Relaxed structures: F-43m BeTe(110) on F-43m CdTe(110)

4 cells of BeTe(110) on 3 of CdTe(110), with [1-10] along [1-1-2]; the film is strained by +0.1% and +0.1% in the plane and +0.1% along its normal. The learned potential PET-MAD placed the film on the substrate, for up to three pairs of terminations. DFT then relaxed up to 6 Å on each side of the interface, with the rest of the substrate held and the rest of the film rigid, and the same atoms of each slab alone.

The interface (40 Be, 30 Cd and 70 Te atoms), relaxed in r2SCAN+rVV10:
140
Lattice="4.6152 6.5269 0 -9.2304 6.5269 0 0 0 56" pbc="T T F"
Te -4.618 5.041 7.194
Te -0.002 5.041 7.194
Te -4.618 11.568 7.194
Cd -2.311 3.733 8
Cd 2.304 3.733 8
Cd -2.311 10.26 8
Cd -4.616 6.459 9.614
Cd -0.001 6.459 9.614
Cd -4.616 12.986 9.614
Te -6.926 8.105 9.742
Te -2.31 8.105 9.742
Te 2.305 8.106 9.742
Cd -2.308 3.264 12.004
Cd 2.308 3.264 12.004
Te -4.615 4.895 12.004
Te 0 4.895 12.004
Cd -2.308 9.79 12.004
Te -4.615 11.422 12.004
Cd 0 0 14.312
Te -2.308 1.632 14.312
Cd -4.615 6.527 14.312
Cd 0 6.527 14.312
Te -6.923 8.159 14.312
Te -2.308 8.159 14.312
Cd -2.308 3.264 16.619
Cd 2.308 3.264 16.619
Te -4.615 4.895 16.619
Te 0 4.895 16.619
Cd -2.308 9.79 16.619
Te -4.615 11.422 16.619
Cd 0 0 18.927
Te -2.308 1.632 18.927
Cd -4.615 6.527 18.927
Cd 0 6.527 18.927
Te -6.923 8.159 18.927
Te -2.308 8.159 18.927
Cd -2.308 3.264 21.235
Cd 2.308 3.263 21.235
Te -4.615 4.895 21.235
Te 0 4.895 21.235
Cd -2.308 9.79 21.235
Te -4.615 11.422 21.235
Cd 0 0 23.542
Te -2.308 1.632 23.542
Cd -4.615 6.527 23.542
Cd 0 6.527 23.542
Te -6.923 8.159 23.542
Te -2.308 8.159 23.542
Cd 2.035 3.482 25.603
Te -4.682 11.313 25.743
Te -4.601 4.736 25.821
Cd -2.139 3.21 25.922
Cd -2.381 9.732 25.921
Te -0.137 5.195 26.008
Cd -4.872 7.013 27.379
Te -7.183 8.392 27.799
Cd -4.31 12.773 28.086
Te -1.925 1.485 28.171
Cd -0.036 7.047 28.237
Te -2.599 8.266 28.407
Be -1.724 2.327 30.606
Te -1.567 4.768 30.565
Te -3.73 11.349 30.625
Be -3.64 8.876 30.734
Te -5.895 8.008 30.923
Te 0.653 8.01 30.995
Be 0.472 5.671 31.336
Be -6.255 5.754 31.306
Te -0.317 1.51 32.59
Be -2.549 5.565 32.702
Be -4.893 12.141 32.683
Te 2.055 4.695 32.774
Te -2.61 8.024 32.788
Be -7.205 8.779 32.782
Te -4.851 4.697 32.857
Be -0.365 8.805 32.983
Be -1.4 2.286 34.7
Te -1.426 4.743 34.737
Te -3.765 11.288 34.721
Be 0.883 5.545 34.781
Be -6.066 5.571 34.802
Te -6.085 8.004 34.804
Te 0.912 7.984 34.835
Be -3.788 8.83 34.766
Te -0.285 1.479 36.76
Te -4.9 4.742 36.76
Te 2.023 4.742 36.76
Be -2.592 5.558 36.76
Te -2.592 8.006 36.76
Be -7.208 8.822 36.76
Be -0.285 8.822 36.76
Be -4.9 12.085 36.76
Be -1.438 2.295 38.758
Te -1.438 4.742 38.758
Be -6.054 5.558 38.758
Be 0.869 5.558 38.758
Te -6.054 8.006 38.758
Te 0.869 8.006 38.758
Be -3.746 8.822 38.758
Te -3.746 11.269 38.758
Te -0.285 1.479 40.756
Te -4.9 4.742 40.756
Te 2.023 4.742 40.756
Be -2.592 5.558 40.756
Te -2.592 8.006 40.756
Be -7.208 8.822 40.756
Be -0.285 8.822 40.756
Be -4.9 12.085 40.756
Be -1.438 2.295 42.754
Te -1.438 4.742 42.754
Be -6.054 5.558 42.754
Be 0.869 5.558 42.754
Te -6.054 8.006 42.754
Te 0.869 8.006 42.754
Be -3.746 8.822 42.754
Te -3.746 11.269 42.754
Te -0.293 1.486 44.75
Te -4.908 4.749 44.75
Te 2.015 4.749 44.75
Be -2.602 5.567 44.725
Te -2.6 8.013 44.75
Be -7.217 8.83 44.725
Be -0.295 8.83 44.725
Be -4.91 12.094 44.725
Te -1.436 4.745 46.716
Te -6.051 8.008 46.716
Te 0.871 8.008 46.716
Te -3.744 11.272 46.716
Be -1.431 2.293 46.794
Be -6.046 5.557 46.794
Be 0.877 5.557 46.794
Be -3.738 8.82 46.794
Be 1.685 2.538 48.232
Be -2.93 5.801 48.232
Be 3.993 5.801 48.232
Be -0.623 9.065 48.232
Te -0.373 1.545 48.871
Te -4.989 4.809 48.871
Te 1.934 4.809 48.871
Te -2.681 8.072 48.871

The strained slab of F-43m BeTe(110) alone (40 Be and 40 Te atoms), relaxed in r2SCAN+rVV10:
80
Lattice="4.6152 6.5269 0 -9.2304 6.5269 0 0 0 32" pbc="T T F"
Te -1.536 4.821 6.877
Te -6.152 8.084 6.877
Te 0.771 8.084 6.877
Te -3.844 11.348 6.877
Be -1.775 2.542 7.503
Be -6.391 5.806 7.504
Be 0.532 5.805 7.504
Be -4.083 9.069 7.504
Te -0.292 1.492 9.029
Te -4.907 4.756 9.029
Te 2.016 4.756 9.029
Be -2.598 5.57 8.958
Te -2.599 8.019 9.029
Be -7.213 8.834 8.958
Be -0.29 8.834 8.958
Be -4.905 12.097 8.958
Be -1.457 2.316 11.027
Te -1.461 4.766 10.999
Be -6.072 5.579 11.027
Be 0.851 5.579 11.027
Te -6.076 8.03 10.999
Te 0.846 8.03 10.999
Be -3.765 8.843 11.027
Te -3.769 11.293 10.999
Te -0.298 1.496 13.003
Te -4.914 4.759 13.003
Te 2.009 4.759 13.003
Be -2.606 5.575 13.003
Te -2.606 8.023 13.003
Be -7.221 8.839 13.003
Be -0.298 8.839 13.003
Be -4.914 12.102 13.003
Be -1.452 2.312 15.001
Te -1.452 4.759 15.001
Be -6.067 5.575 15.001
Be 0.855 5.575 15.001
Te -6.067 8.023 15.001
Te 0.855 8.023 15.001
Be -3.76 8.839 15.001
Te -3.76 11.286 15.001
Te -0.298 1.496 16.998
Te -4.914 4.759 16.998
Te 2.009 4.759 16.998
Be -2.606 5.575 16.998
Te -2.606 8.023 16.998
Be -7.221 8.839 16.998
Be -0.298 8.839 16.998
Be -4.914 12.102 16.998
Be -1.452 2.312 18.996
Te -1.452 4.759 18.996
Be -6.067 5.575 18.996
Be 0.855 5.575 18.996
Te -6.067 8.023 18.996
Te 0.855 8.023 18.996
Be -3.76 8.839 18.996
Te -3.76 11.286 18.996
Te -0.307 1.503 20.992
Te -4.922 4.766 20.992
Te 2.001 4.766 20.992
Be -2.616 5.584 20.967
Te -2.614 8.03 20.992
Be -7.231 8.847 20.967
Be -0.308 8.847 20.967
Be -4.924 12.111 20.967
Be -1.445 2.31 23.036
Te -1.45 4.762 22.958
Be -6.06 5.574 23.036
Be 0.863 5.574 23.036
Te -6.065 8.025 22.958
Te 0.858 8.025 22.958
Be -3.752 8.837 23.036
Te -3.758 11.289 22.958
Be 1.671 2.555 24.474
Be -2.944 5.818 24.474
Be 3.979 5.818 24.474
Be -0.636 9.082 24.474
Te -0.387 1.563 25.113
Te -5.003 4.826 25.113
Te 1.92 4.826 25.113
Te -2.695 8.089 25.113
